Relaxed point defects in Lu4Al2C5 (P-1)

Each is one defect in a periodic cell, named by the atoms that it adds and removes. Nearby atoms may have rearranged, and its site needn't be the most stable one. Unless it was free, the lattice is the bulk crystal's, which may come from another functional.

One interstitial He atom (Al8C20HeLu16), relaxed in r2SCAN with the lattice free:
45
Lattice="6.0261 -3.467 -0.0714 -0.0216 -6.9714 -0.0054 0.543 -2.7952 -15.0771" pbc="T T T"
C 3.163 -8.417 -14.756
C 3.148 -4.944 -14.761
He 6.244 -9.979 -14.514
Lu 5.141 -11.853 -13.274
Lu 2.226 -10.079 -13.33
Lu 2.274 -6.591 -13.278
Lu 5.155 -8.289 -13.24
C 4.219 -10.092 -12.021
C 1.175 -8.361 -11.984
C 4.223 -6.606 -11.972
C 1.184 -4.878 -11.982
Lu 6.245 -10.086 -10.721
Lu 3.208 -8.344 -10.661
Lu 6.262 -6.594 -10.702
Lu 3.223 -4.847 -10.663
C 5.253 -8.359 -8.883
C 2.244 -6.628 -8.86
C 5.264 -4.872 -8.882
C 2.255 -3.142 -8.857
Al 4.253 -10.098 -8.429
Al 1.232 -8.366 -8.393
Al 4.26 -6.614 -8.43
Al 1.242 -4.887 -8.392
Al 5.281 -8.356 -6.759
Al 5.292 -4.876 -6.755
Al 2.265 -6.629 -6.722
Al 2.272 -3.144 -6.721
C 4.271 -10.1 -6.285
C 1.262 -8.37 -6.261
C 4.281 -6.615 -6.286
C 1.272 -4.885 -6.26
Lu 3.291 -8.393 -4.486
Lu 3.307 -4.896 -4.488
Lu 0.256 -6.644 -4.447
Lu 0.276 -3.155 -4.431
C 5.343 -8.364 -3.156
C 2.299 -6.633 -3.157
C 5.35 -4.885 -3.169
C 2.311 -3.15 -3.139
Lu 4.249 -6.655 -1.87
Lu 1.364 -4.925 -1.895
Lu 1.352 -1.407 -1.87
Lu 4.295 -3.168 -1.824
C 3.361 -8.342 -0.385
C 3.373 -4.844 -0.393
